Relaxed structures: P63mc CdS(10-10) on P21/c TaON(11-1)

3 cells of CdS(10-10) on 2 of TaON(11-1), with [0001] along [101]; the film is strained by +2.3% and −3.5% in the plane and +0.6% along its normal. The learned potential PET-MAD placed the film on the substrate, for up to three pairs of terminations. DFT then relaxed up to 6 Å on each side of the interface, with the rest of the substrate held and the rest of the film rigid, and the same atoms of each slab alone.

The strained slab of P63mc CdS(10-10) alone (36 Cd and 36 S atoms), relaxed in r2SCAN+rVV10:
72
Lattice="6.5438 0 0 -0.3362 12.6887 0 0 0 33.6" pbc="T T F"
S 0.455 3.338 7.026
S 0.344 7.568 7.025
S 0.232 11.797 7.026
Cd 4.71 3.339 7.774
Cd 4.599 7.568 7.775
Cd 4.486 11.798 7.775
Cd 1.067 1.241 8.26
Cd 0.957 5.473 8.26
Cd 0.844 9.7 8.261
S 3.637 1.196 8.425
S 3.525 5.424 8.426
S 3.414 9.653 8.426
S 0.371 1.209 10.763
S 0.26 5.439 10.763
S 0.148 9.668 10.763
Cd 4.385 1.221 10.86
Cd 4.274 5.45 10.86
Cd 4.162 9.679 10.86
Cd 1 3.343 11.98
S 3.539 3.314 11.972
S 3.427 7.544 11.972
Cd 0.888 7.573 11.98
Cd 0.776 11.802 11.98
S 3.315 11.773 11.972
S 0.265 3.318 14.405
Cd 4.271 3.34 14.397
S 0.153 7.548 14.405
Cd 4.159 7.569 14.397
S 0.041 11.777 14.405
Cd 4.047 11.799 14.397
Cd 1.056 1.228 15.594
S 3.595 1.2 15.585
S 3.483 5.429 15.585
Cd 0.944 5.458 15.594
Cd 0.832 9.687 15.594
S 3.371 9.659 15.585
S 0.321 1.203 18.019
Cd 4.327 1.225 18.011
S 0.209 5.433 18.019
Cd 4.215 5.455 18.011
S 0.097 9.662 18.019
Cd 4.103 9.684 18.011
Cd 1 3.343 19.208
S 3.539 3.314 19.199
S 3.427 7.544 19.199
Cd 0.888 7.573 19.208
Cd 0.776 11.802 19.208
S 3.315 11.773 19.199
S 0.265 3.318 21.632
Cd 4.271 3.34 21.624
S 0.153 7.548 21.632
Cd 4.159 7.569 21.624
S 0.041 11.777 21.632
Cd 4.047 11.799 21.624
Cd 1.111 1.225 22.743
Cd 0.999 5.455 22.743
Cd 0.887 9.684 22.743
S 3.642 1.205 22.845
S 3.53 5.435 22.845
S 3.418 9.664 22.845
S 0.371 1.2 25.177
S 0.259 5.429 25.177
S 0.147 9.659 25.177
Cd 4.343 1.239 25.339
Cd 4.23 5.469 25.339
Cd 4.119 9.698 25.339
Cd 1.45 3.347 25.828
Cd 1.337 7.576 25.828
Cd 1.225 11.806 25.828
S 3.738 3.336 26.575
S 3.626 7.566 26.575
S 3.514 11.795 26.575
